Relaxed structures from a DFT study of an O vacancy in amorphous In-Ga-Zn oxide (In:Ga:Zn = 3:1:1)

They can include metastable forms and reference structures, such as a clean host or a free molecule. Learned potentials proposed many of the starting structures, and made any amorphous part.

A periodic cell (Ga14In42O97Zn14, charge +2), relaxed in r2SCAN:
167
Lattice="13.0419 0 0 0 13.0419 0 0 0 13.0419" pbc="T T T"
In 4.972 0.819 0.062
O 3.019 4.159 0.128
O 0.032 12.138 0.148
O 1.702 6.99 0.227
In 7.965 12.575 0.171
In 6.879 9.657 0.344
O 9.898 12.114 0.627
In 5.006 4.459 0.795
O 4.99 6.565 0.816
O 9.052 9.441 0.792
O 11.252 1.46 0.913
O 7.506 4.367 0.922
In 3.367 8.157 0.948
O 11.302 4.563 1.028
In 12.935 6.067 0.956
O 6.25 11.626 0.971
O 3.514 12.913 1.117
O 1.335 2.224 1.157
O 5.543 2.425 1.305
Ga 9.442 4.841 1.366
In 1.374 11.002 1.381
O 8.079 1.018 1.813
In 12.473 2.921 1.758
In 6.901 6.882 1.876
Ga 7.467 2.799 2.02
Zn 2.31 3.843 2.003
O 9.085 6.543 2.08
O 3.245 10.117 2.081
Zn 2.229 0.892 2.248
In 9.943 10.675 2.193
In 4.707 11.647 2.336
O 6.571 8.882 2.359
O 0.609 4.597 2.47
O 9.287 3.388 2.57
O 12.773 10.356 2.574
In 10.045 1.221 2.706
O 4.017 4.269 2.727
O 12.785 7.135 2.783
O 3.154 7.423 2.862
O 1.466 12.376 2.933
O 10.85 12.36 3.321
In 4.743 2.291 3.434
O 8.246 11.399 3.378
O 5.428 0.205 3.586
Zn 7.369 0.178 3.593
O 11.658 2.345 3.623
O 6.259 5.915 3.588
Zn 9.655 7.405 3.637
O 10.33 9.189 3.601
O 6.701 2.776 3.724
O 2.807 1.876 3.817
In 12.363 8.861 3.85
Ga 0.101 5.712 3.879
In 3.537 9.161 3.934
In 4.145 5.969 4.007
In 12.811 12.047 3.962
In 7.112 9.825 4.177
O 5.087 10.577 4.2
Zn 10.38 3.793 4.413
O 8.954 0.829 4.635
O 11.542 5.347 4.688
In 6.755 4.424 5.001
O 1.565 5.788 5.036
O 1.984 9.713 5.227
In 9.774 11.921 5.217
Zn 4.993 12.218 5.309
Zn 12.416 1.989 5.413
O 8.738 4.039 5.431
O 3.785 7.573 5.411
O 4.726 4.522 5.466
O 9.546 7.356 5.548
O 12.795 7.979 5.634
O 0.382 0.274 5.662
O 6.763 8.418 5.667
O 11.772 11.226 5.711
In 2.361 1.304 5.834
O 0.996 2.889 5.893
O 3.186 12.465 5.884
O 8.432 10.526 5.966
In 1.784 7.731 6.077
Zn 8.711 5.789 6.292
O 10.921 2.679 6.364
Ga 1.206 4.588 6.401
In 11.392 6.697 6.4
In 8.978 1.868 6.516
Zn 5.076 8.511 6.482
Ga 2.655 10.865 6.542
O 6.319 12.828 6.503
Zn 8.489 8.707 6.588
O 4.179 2.086 6.665
O 7.012 2.458 7.03
Ga 12.857 12.06 6.954
Ga 4.245 3.917 7.107
O 6.995 5.553 7.109
O 4.243 10.203 7.198
Zn 7.69 11.743 7.305
O 9.392 12.888 7.285
Ga 5.658 1.229 7.396
O 12.808 5.3 7.357
O 2.583 4.528 7.601
O 10.079 5.536 7.626
O 1.176 11.014 7.644
In 11.21 3.807 8.142
O 1.724 7.418 8.094
O 4.704 7.705 8.259
O 8.388 8.084 8.412
In 7.362 3.949 8.479
O 11.476 7.812 8.544
O 12.263 12.983 8.453
O 2.074 1.241 8.561
O 9.319 2.837 8.652
O 5.203 4.085 8.662
In 6.591 6.956 8.668
Zn 1.845 3.294 8.876
O 6.923 10.939 8.902
O 12.914 2.953 8.976
In 13.039 6.489 9.075
In 5 9.907 9.142
O 5.294 0.84 9.179
Ga 0.319 1.214 9.235
In 10.338 12.535 9.249
Ga 3.101 7.524 9.331
O 10.017 10.504 9.253
In 9.734 6.622 9.415
Zn 1.358 10.257 9.418
Ga 11.2 9.219 9.755
In 3.351 0.182 9.912
O 7.866 5.647 9.869
O 3.03 9.317 9.896
O 11.378 5.295 9.963
In 8.197 9.604 10.085
O 8.663 0.293 10.188
O 6.326 8.473 10.243
Ga 8.773 2.097 10.311
O 7.103 2.957 10.386
In 6.596 12.494 10.353
In 4.833 3.271 10.527
O 2.663 3.806 10.519
O 12.819 9.673 10.463
O 1.166 6.979 10.625
O 4.592 11.556 10.563
O 1.83 11.821 10.554
O 3.835 6.6 10.749
O 9.853 8.292 10.819
O 0.721 1.216 11.077
O 11.527 12.7 11.129
Ga 0.356 12.435 11.412
O 3.792 1.603 11.525
O 9.587 3.107 11.603
In 2.265 5.561 11.745
Zn 3.472 10.269 11.658
O 7.578 10.908 11.687
In 11.259 4.386 11.845
In 7.815 4.521 11.767
O 5.683 4.766 11.82
In 5.539 7.18 11.824
In 0.492 8.421 12.032
O 6.703 0.683 12.052
In 1.812 2.641 12.158
O 0.312 4.414 12.334
O 9.515 5.611 12.524
O 4.765 9.083 12.669
O 1.92 9.743 12.812
O 7.381 7.546 12.855
O 11.85 7.505 12.886
In 9.678 7.71 12.926
Ga 11.362 12.953 12.993

A periodic cell (Ga14In42O97Zn14, charge +2), relaxed in r2SCAN:
167
Lattice="13.0419 0 0 0 13.0419 0 0 0 13.0419" pbc="T T T"
O 2.88 4.185 0.131
O 0.034 12.235 0.126
O 1.677 7.012 0.178
In 7.954 12.53 0.161
In 6.828 9.651 0.318
O 9.881 12.013 0.567
O 11.092 1.466 0.848
In 4.816 4.485 0.777
O 11.224 4.6 0.845
O 4.971 6.562 0.797
O 8.984 9.348 0.778
O 7.943 4.064 0.896
In 12.908 6.084 0.923
In 3.339 8.174 0.915
O 6.17 11.652 0.916
O 1.217 2.243 1.13
O 3.458 12.928 1.079
O 5.444 2.451 1.183
In 1.353 11.035 1.362
Ga 9.559 4.634 1.673
O 8.087 0.995 1.809
Ga 7.21 2.613 1.802
In 12.312 2.87 1.81
In 6.932 6.904 1.864
Zn 2.149 3.812 2.037
O 3.238 10.121 2.041
O 9.095 6.375 2.124
Zn 2.16 0.917 2.208
In 9.915 10.57 2.162
O 6.493 8.873 2.322
In 4.652 11.698 2.332
O 0.417 4.592 2.5
O 12.693 10.489 2.49
O 3.888 4.255 2.701
O 12.842 7.266 2.712
In 10.055 1.137 2.754
O 3.115 7.43 2.823
O 10.065 3.322 2.881
O 1.535 12.354 2.953
O 8.157 11.34 3.288
O 10.697 12.223 3.292
O 12.136 1.52 3.48
O 6.183 5.915 3.503
O 10.362 9.071 3.538
Zn 7.355 0.107 3.593
O 5.418 0.267 3.575
In 4.702 2.374 3.583
O 6.705 2.878 3.57
Zn 9.916 7.209 3.664
O 2.769 1.875 3.791
In 12.416 9.033 3.844
In 12.733 12.365 3.807
Ga 0.042 5.87 3.855
In 3.546 9.16 3.889
In 4.072 5.96 3.961
In 7.077 9.792 4.148
O 5.067 10.601 4.165
O 8.931 0.8 4.628
O 11.379 5.661 4.564
Zn 10.389 3.994 4.677
In 6.747 4.5 4.928
O 1.535 5.808 4.968
O 2.001 9.7 5.187
In 9.787 11.881 5.224
O 4.695 4.407 5.34
Zn 4.987 12.223 5.292
Zn 12.433 1.977 5.353
O 3.78 7.548 5.373
O 8.659 4.115 5.504
O 9.482 7.405 5.576
O 12.795 7.999 5.568
O 11.805 11.238 5.596
O 0.411 0.271 5.71
O 6.72 8.424 5.658
In 2.328 1.287 5.818
O 0.987 2.919 5.799
O 8.4 10.536 5.937
O 3.195 12.464 5.887
In 1.776 7.739 6.037
O 10.919 2.782 6.198
Ga 1.181 4.605 6.34
Zn 8.624 5.893 6.385
In 8.964 1.865 6.486
In 11.318 6.881 6.478
Zn 5.032 8.509 6.473
Ga 2.651 10.858 6.507
O 6.33 12.827 6.466
O 4.192 2.056 6.563
Zn 8.433 8.738 6.604
Ga 12.863 12.005 6.893
O 6.997 2.437 6.997
Ga 4.231 3.881 7.035
O 6.86 5.577 7.048
O 12.764 5.357 7.234
O 4.235 10.206 7.185
O 9.412 12.899 7.245
Zn 7.692 11.756 7.291
Ga 5.648 1.213 7.367
O 2.576 4.521 7.52
O 1.167 10.956 7.606
O 10.028 5.597 7.67
O 1.746 7.392 8.043
In 11.21 3.869 8.073
O 4.674 7.733 8.263
In 7.311 3.957 8.407
O 8.375 8.07 8.418
O 12.277 12.943 8.408
O 2.097 1.255 8.494
O 9.34 2.825 8.537
O 11.491 7.83 8.517
O 5.153 4.01 8.612
In 6.56 6.981 8.648
O 12.932 2.942 8.788
Zn 1.862 3.31 8.84
O 6.906 10.95 8.88
In 0.024 6.503 9.007
O 5.283 0.826 9.146
Ga 0.327 1.214 9.123
In 4.984 9.912 9.134
O 10.003 10.522 9.145
In 10.352 12.541 9.216
Ga 3.072 7.533 9.344
Zn 1.348 10.284 9.408
In 9.704 6.556 9.583
Ga 11.191 9.255 9.691
O 11.497 5.266 9.838
O 7.747 5.612 9.778
In 3.34 0.191 9.873
O 3.015 9.33 9.896
In 8.191 9.618 10.04
O 8.644 0.294 10.108
Ga 8.781 2.097 10.205
O 6.316 8.486 10.248
O 7.113 2.949 10.32
In 6.594 12.505 10.332
O 12.801 9.698 10.429
In 4.847 3.262 10.518
O 2.657 3.812 10.497
O 1.799 11.869 10.515
O 1.208 7.044 10.552
O 4.579 11.572 10.565
O 3.852 6.561 10.727
O 9.862 8.389 10.773
O 0.674 1.272 10.983
O 11.497 12.699 11.102
Ga 0.329 12.499 11.377
O 3.765 1.608 11.486
O 9.629 3.105 11.467
In 11.261 4.415 11.734
In 7.885 4.493 11.729
In 2.215 5.577 11.695
Zn 3.465 10.285 11.652
O 7.556 10.9 11.67
In 5.542 7.157 11.807
O 5.743 4.681 11.902
O 9.569 5.808 11.864
O 6.712 0.688 12.048
In 0.478 8.452 11.992
In 1.735 2.665 12.132
O 0.298 4.476 12.257
O 4.757 9.068 12.638
O 11.844 7.516 12.834
In 9.678 7.685 12.836
O 1.902 9.775 12.784
O 7.375 7.463 12.852
In 4.928 0.748 13.029
Ga 11.311 12.944 12.969

A periodic cell (Ga14In42O97Zn14, charge +2), relaxed in r2SCAN:
167
Lattice="13.0419 0 0 0 13.0419 0 0 0 13.0419" pbc="T T T"
In 4.958 0.719 0.032
O 0.057 12.218 0.148
O 2.932 4.167 0.16
O 1.719 6.986 0.202
In 7.982 12.525 0.176
In 6.86 9.642 0.35
O 9.909 12.004 0.565
In 4.879 4.454 0.801
O 5.003 6.539 0.822
O 9.024 9.356 0.806
O 11.142 1.46 0.865
O 7.847 4.077 0.931
O 11.364 4.532 0.935
In 3.366 8.157 0.947
O 6.2 11.644 0.945
In 12.965 6.061 0.961
O 3.485 12.895 1.121
O 1.284 2.218 1.153
O 5.468 2.402 1.256
In 1.357 11.012 1.39
Ga 9.568 4.699 1.486
O 8.107 0.974 1.827
In 12.398 2.847 1.819
Ga 7.265 2.611 1.875
In 6.952 6.886 1.889
Zn 2.221 3.798 2.062
O 9.11 6.4 2.138
O 3.243 10.1 2.077
Zn 2.189 0.884 2.244
In 9.976 10.582 2.174
O 6.513 8.862 2.348
In 4.68 11.654 2.357
O 0.513 4.577 2.538
O 12.676 10.477 2.497
O 3.955 4.234 2.738
O 12.879 7.244 2.749
In 10.069 1.19 2.764
O 9.884 3.355 2.811
O 3.148 7.409 2.853
O 1.526 12.336 2.979
O 8.205 11.328 3.328
O 10.718 12.263 3.295
O 12.13 1.582 3.512
In 4.724 2.297 3.525
O 6.218 5.895 3.536
Zn 7.385 0.09 3.601
O 5.444 0.216 3.6
O 6.717 2.809 3.638
O 10.383 9.087 3.57
Zn 9.887 7.241 3.661
O 2.789 1.858 3.825
In 12.734 12.378 3.835
Ga 0.088 5.834 3.879
In 12.44 9.016 3.857
In 3.563 9.143 3.923
In 4.109 5.951 3.997
In 7.104 9.782 4.167
O 5.089 10.58 4.201
O 8.945 0.799 4.649
Zn 10.349 3.977 4.591
O 11.438 5.594 4.597
In 6.748 4.449 4.95
O 1.56 5.812 5.022
O 2.016 9.705 5.209
In 9.79 11.879 5.222
Zn 5.013 12.203 5.329
Zn 12.46 2.005 5.388
O 4.722 4.473 5.428
O 3.796 7.551 5.405
O 8.663 4.106 5.519
O 9.515 7.404 5.578
O 12.817 8.014 5.598
O 11.814 11.262 5.611
O 0.431 0.287 5.726
O 6.747 8.404 5.669
In 2.359 1.296 5.865
O 1.017 2.923 5.873
O 3.222 12.471 5.929
O 8.413 10.536 5.969
In 1.795 7.749 6.074
O 10.921 2.796 6.19
Zn 8.635 5.892 6.346
Ga 1.219 4.615 6.395
In 11.363 6.835 6.444
In 8.985 1.861 6.501
Zn 5.066 8.492 6.5
Ga 2.667 10.86 6.53
O 6.323 12.822 6.533
O 4.2 2.087 6.64
Zn 8.455 8.731 6.61
Ga 12.88 12.02 6.909
O 7.022 2.438 7.036
Ga 4.26 3.914 7.103
O 6.926 5.584 7.129
O 4.248 10.191 7.205
O 12.793 5.348 7.297
Zn 7.71 11.757 7.322
O 9.427 12.889 7.273
Ga 5.66 1.23 7.41
O 2.598 4.542 7.593
O 10.066 5.57 7.616
O 1.177 10.962 7.627
In 11.229 3.854 8.079
O 1.742 7.417 8.082
O 4.697 7.719 8.288
In 7.367 3.958 8.447
O 8.377 8.081 8.428
O 12.284 12.95 8.425
O 2.098 1.247 8.524
O 11.487 7.831 8.525
O 9.373 2.817 8.56
O 5.207 4.052 8.666
In 6.575 6.956 8.711
O 12.931 2.95 8.863
Zn 1.876 3.298 8.877
O 6.927 10.942 8.913
In 0.019 6.508 9.051
O 5.291 0.871 9.203
Ga 0.329 1.213 9.164
In 5 9.906 9.152
O 10.015 10.498 9.24
In 10.368 12.521 9.24
In 9.731 6.611 9.438
Ga 3.09 7.525 9.363
Zn 1.362 10.264 9.42
Ga 11.204 9.224 9.755
In 3.344 0.183 9.906
O 11.422 5.312 9.908
O 7.863 5.627 9.868
O 3.033 9.321 9.919
O 8.669 0.283 10.141
In 8.201 9.602 10.091
Ga 8.827 2.086 10.231
O 7.159 2.94 10.342
O 6.333 8.473 10.274
In 6.609 12.504 10.354
In 4.887 3.204 10.531
O 2.708 3.778 10.521
O 12.827 9.657 10.457
O 1.823 11.837 10.543
O 1.228 7.009 10.583
O 4.598 11.566 10.578
O 3.874 6.564 10.75
O 9.867 8.294 10.813
O 0.716 1.248 11.013
O 11.531 12.694 11.116
Ga 0.358 12.48 11.403
O 3.786 1.573 11.535
O 9.669 3.097 11.489
In 2.263 5.547 11.715
Zn 3.476 10.273 11.673
O 7.57 10.892 11.699
In 11.295 4.406 11.795
In 7.892 4.462 11.776
In 5.555 7.156 11.844
O 5.748 4.653 11.905
In 0.509 8.42 12.027
O 6.73 0.68 12.07
In 1.786 2.643 12.158
O 0.35 4.445 12.247
O 9.556 5.614 12.438
O 4.769 9.065 12.669
O 1.918 9.755 12.815
O 7.384 7.493 12.872
O 11.877 7.476 12.861
In 9.697 7.659 12.912
Ga 11.34 12.942 12.985

A periodic cell (Ga14In42O97Zn14, charge +2), relaxed in HSE06:
167
Lattice="13.0419 0 0 0 13.0419 0 0 0 13.0419" pbc="T T T"
O 2.897 4.187 0.157
O 1.704 7.006 0.211
O 0.038 12.197 0.168
In 7.965 12.498 0.193
In 6.892 9.611 0.351
O 9.882 11.996 0.617
In 4.821 4.502 0.805
O 5.007 6.558 0.825
O 9.046 9.332 0.784
O 11.118 1.426 0.899
O 7.987 4.036 0.901
O 11.253 4.572 0.869
In 12.937 6.055 0.94
In 3.357 8.169 0.95
O 6.256 11.561 0.976
O 1.229 2.244 1.137
O 3.544 12.942 1.098
O 5.479 2.47 1.205
In 1.342 10.994 1.405
Ga 9.59 4.61 1.692
O 8.116 0.981 1.839
Ga 7.262 2.604 1.818
In 12.328 2.835 1.845
In 6.962 6.883 1.892
Zn 2.173 3.792 2.08
O 3.243 10.124 2.073
Zn 2.17 0.89 2.179
O 9.089 6.324 2.181
In 9.89 10.556 2.215
In 4.702 11.665 2.317
O 6.591 8.844 2.36
O 0.431 4.555 2.523
O 12.745 10.453 2.578
O 3.919 4.261 2.729
O 12.877 7.206 2.73
In 10.084 1.11 2.794
O 10.081 3.297 2.902
O 3.184 7.438 2.852
O 1.508 12.363 2.941
O 8.174 11.315 3.342
O 10.714 12.192 3.335
O 12.143 1.504 3.52
In 4.745 2.326 3.484
O 6.214 5.899 3.531
O 10.379 9.03 3.533
Zn 7.393 0.091 3.622
O 5.45 0.241 3.557
O 6.721 2.869 3.575
O 2.82 1.87 3.748
Zn 9.882 7.188 3.706
In 12.413 8.947 3.83
Ga 0.059 5.817 3.881
In 3.54 9.169 3.923
In 12.745 12.337 3.859
In 4.123 5.967 3.994
In 7.084 9.781 4.184
O 5.08 10.584 4.162
O 11.411 5.625 4.61
O 8.967 0.79 4.672
Zn 10.388 3.97 4.702
In 6.755 4.472 4.944
O 1.533 5.803 5.01
O 2.04 9.69 5.255
In 9.816 11.89 5.284
Zn 4.999 12.219 5.278
Zn 12.461 1.972 5.393
O 4.732 4.448 5.4
O 3.782 7.548 5.394
O 8.655 4.11 5.521
O 9.507 7.38 5.62
O 12.809 7.998 5.59
O 0.462 0.279 5.737
O 6.732 8.45 5.705
O 11.82 11.305 5.665
In 2.372 1.291 5.754
O 1.033 2.919 5.784
O 3.213 12.463 5.886
O 8.445 10.535 5.972
In 1.785 7.73 6.069
O 10.933 2.772 6.235
Ga 1.203 4.592 6.375
Zn 8.649 5.863 6.433
In 8.988 1.85 6.536
In 11.351 6.857 6.495
Zn 5.03 8.501 6.506
O 6.346 12.82 6.452
O 4.198 2.042 6.598
Zn 8.461 8.731 6.627
Ga 2.681 10.87 6.552
Ga 12.903 12.046 6.946
O 7.026 2.41 7.052
Ga 4.247 3.863 7.06
O 6.892 5.565 7.115
O 4.254 10.209 7.237
O 12.794 5.346 7.277
Zn 7.69 11.748 7.306
O 9.421 12.901 7.296
Ga 5.663 1.188 7.38
O 2.594 4.492 7.548
O 10.072 5.587 7.697
O 1.203 10.992 7.652
In 11.231 3.86 8.108
O 1.78 7.367 8.07
O 4.715 7.731 8.305
In 7.311 3.939 8.449
O 11.524 7.823 8.528
O 8.399 8.065 8.451
O 12.289 12.963 8.459
O 2.116 1.256 8.607
O 9.357 2.832 8.568
O 5.161 3.971 8.646
In 6.597 6.981 8.685
O 12.946 2.935 8.816
Zn 1.89 3.29 8.874
O 6.93 10.935 8.912
In 0.044 6.504 9.033
O 5.318 0.736 9.141
Ga 0.342 1.219 9.195
In 5.009 9.91 9.171
O 10.033 10.519 9.2
In 10.368 12.531 9.262
Ga 3.105 7.535 9.366
Zn 1.371 10.309 9.457
In 9.726 6.545 9.594
Ga 11.218 9.239 9.706
O 7.779 5.605 9.809
In 3.385 0.183 9.909
O 11.513 5.274 9.872
O 3.04 9.327 9.924
O 8.673 0.3 10.148
In 8.217 9.609 10.064
Ga 8.8 2.103 10.231
O 6.341 8.479 10.279
O 7.131 2.952 10.362
O 12.826 9.663 10.45
In 6.624 12.481 10.36
O 2.657 3.838 10.538
In 4.835 3.331 10.565
O 1.219 7.033 10.581
O 4.599 11.555 10.602
O 1.812 11.899 10.562
O 3.874 6.569 10.764
O 9.89 8.364 10.779
O 0.649 1.296 11.06
O 11.518 12.683 11.148
Ga 0.348 12.515 11.436
O 3.804 1.643 11.482
O 9.657 3.118 11.48
In 7.912 4.49 11.749
In 2.237 5.594 11.727
Zn 3.489 10.263 11.691
O 7.591 10.877 11.69
In 11.272 4.428 11.761
In 5.558 7.178 11.845
O 5.767 4.68 11.943
O 9.585 5.807 11.912
In 0.5 8.435 12.017
O 6.717 0.633 12.09
In 1.719 2.705 12.155
O 0.31 4.498 12.281
O 4.773 9.054 12.689
In 9.724 7.688 12.836
O 1.905 9.759 12.822
O 7.391 7.465 12.884
O 11.881 7.504 12.873
In 4.938 0.812 13.025
Ga 11.318 12.908 13.012

A periodic cell (Ga14In42O97Zn14, charge +2), relaxed in r2SCAN:
167
Lattice="13.0419 0 0 0 13.0419 0 0 0 13.0419" pbc="T T T"
O 2.925 4.191 0.102
O 0.005 12.175 0.122
In 7.943 12.541 0.157
O 1.57 6.995 0.276
In 6.802 9.66 0.335
O 9.883 12.059 0.534
O 11.157 1.502 0.836
In 4.86 4.496 0.794
O 4.948 6.579 0.831
O 8.972 9.393 0.813
O 7.777 4.148 0.939
O 11.351 4.598 0.923
In 3.303 8.168 0.933
O 6.189 11.648 0.949
O 1.275 2.275 1.147
In 12.777 6.247 1.101
O 3.483 12.955 1.096
O 5.443 2.461 1.223
Ga 9.527 4.761 1.442
In 1.314 11.004 1.402
O 8.074 1.02 1.798
In 12.393 2.92 1.791
Ga 7.223 2.655 1.869
In 6.928 6.915 1.896
Zn 2.17 3.92 1.957
O 9.115 6.477 2.105
O 3.222 10.129 2.063
In 9.945 10.643 2.135
Zn 2.21 0.955 2.233
O 6.474 8.886 2.341
In 4.651 11.695 2.337
O 0.494 4.72 2.501
O 12.692 10.463 2.577
In 10.04 1.24 2.719
O 3.889 4.258 2.715
O 9.841 3.402 2.761
O 3.033 7.431 2.848
O 1.512 12.395 2.917
O 12.305 7.231 2.968
O 8.184 11.387 3.336
O 10.718 12.324 3.256
O 12.103 1.665 3.488
O 6.155 5.903 3.506
Zn 10.069 7.4 3.498
Zn 7.344 0.149 3.592
O 5.405 0.256 3.586
In 4.67 2.361 3.587
O 6.672 2.836 3.63
O 10.282 9.302 3.683
In 12.727 12.475 3.765
O 2.761 1.841 3.874
Ga 0.028 5.847 3.941
In 3.526 9.164 3.905
In 4.044 5.965 3.975
In 7.089 9.807 4.146
In 12.321 9.273 4.174
O 5.061 10.596 4.182
O 8.93 0.816 4.615
Zn 10.315 3.908 4.577
In 6.723 4.49 4.935
O 11.633 5.258 4.882
O 1.553 5.833 5.026
In 9.741 11.85 5.138
O 1.97 9.696 5.204
Zn 4.977 12.231 5.294
Zn 12.418 2.03 5.384
O 4.684 4.45 5.385
O 3.789 7.571 5.38
O 8.634 4.077 5.486
O 9.601 7.344 5.463
O 11.818 11.158 5.541
O 6.756 8.378 5.619
O 0.365 0.265 5.69
O 12.807 7.992 5.681
In 2.318 1.281 5.907
O 0.978 2.903 5.908
O 8.407 10.498 5.948
O 3.191 12.457 5.932
In 1.803 7.743 6.104
O 10.865 2.716 6.233
Zn 8.662 5.875 6.269
Ga 1.176 4.611 6.382
In 8.945 1.815 6.5
In 11.374 6.739 6.458
Zn 5.087 8.484 6.47
Zn 8.5 8.662 6.515
Ga 2.651 10.842 6.524
O 6.327 12.809 6.48
O 4.196 2.071 6.611
Ga 12.849 11.972 6.861
O 7.002 2.417 7.039
Ga 4.234 3.898 7.074
O 6.943 5.579 7.075
O 4.226 10.156 7.186
O 9.41 12.844 7.23
Zn 7.688 11.714 7.288
Ga 5.647 1.198 7.385
O 12.805 5.308 7.389
O 2.574 4.515 7.563
O 10.028 5.538 7.611
O 1.146 10.929 7.602
In 11.191 3.817 8.084
O 1.724 7.396 8.114
O 4.684 7.684 8.255
In 7.352 3.954 8.425
O 8.368 8.077 8.37
O 12.26 12.895 8.384
O 2.065 1.221 8.464
O 11.454 7.817 8.539
O 9.325 2.805 8.581
O 5.19 4.088 8.629
In 6.576 6.951 8.662
O 12.876 2.895 8.884
Zn 1.8 3.301 8.854
O 6.894 10.928 8.886
Ga 0.304 1.159 9.131
In 13.022 6.498 9.089
In 4.975 9.902 9.139
O 5.261 0.807 9.155
O 9.979 10.499 9.232
In 10.333 12.523 9.21
Ga 3.104 7.508 9.344
In 9.702 6.608 9.416
Zn 1.334 10.225 9.394
Ga 11.163 9.224 9.747
O 7.837 5.629 9.844
In 3.312 0.184 9.888
O 11.363 5.298 9.918
O 3.016 9.303 9.895
O 8.631 0.279 10.114
In 8.164 9.598 10.06
Ga 8.756 2.083 10.245
O 6.303 8.451 10.246
O 7.094 2.961 10.342
In 6.571 12.494 10.332
In 4.812 3.315 10.515
O 2.654 3.815 10.479
O 12.777 9.696 10.453
O 1.82 11.781 10.535
O 1.112 7.035 10.648
O 4.567 11.558 10.562
O 3.776 6.57 10.786
O 9.814 8.293 10.799
O 0.772 1.172 10.965
O 11.518 12.729 11.079
Ga 0.339 12.425 11.378
O 3.767 1.617 11.483
O 9.6 3.086 11.515
Zn 3.423 10.285 11.646
In 2.126 5.56 11.741
O 7.532 10.89 11.676
In 11.263 4.362 11.786
In 7.851 4.482 11.762
In 5.501 7.158 11.831
O 5.717 4.74 11.882
O 6.701 0.684 12.042
In 0.431 8.466 12.042
In 1.747 2.636 12.111
O 0.306 4.313 12.15
O 9.52 5.614 12.453
O 4.715 9.071 12.649
O 1.884 9.748 12.823
O 7.336 7.512 12.869
O 11.778 7.611 12.92
In 9.605 7.684 12.897
Ga 11.323 12.985 12.945
In 4.932 0.795 13.04
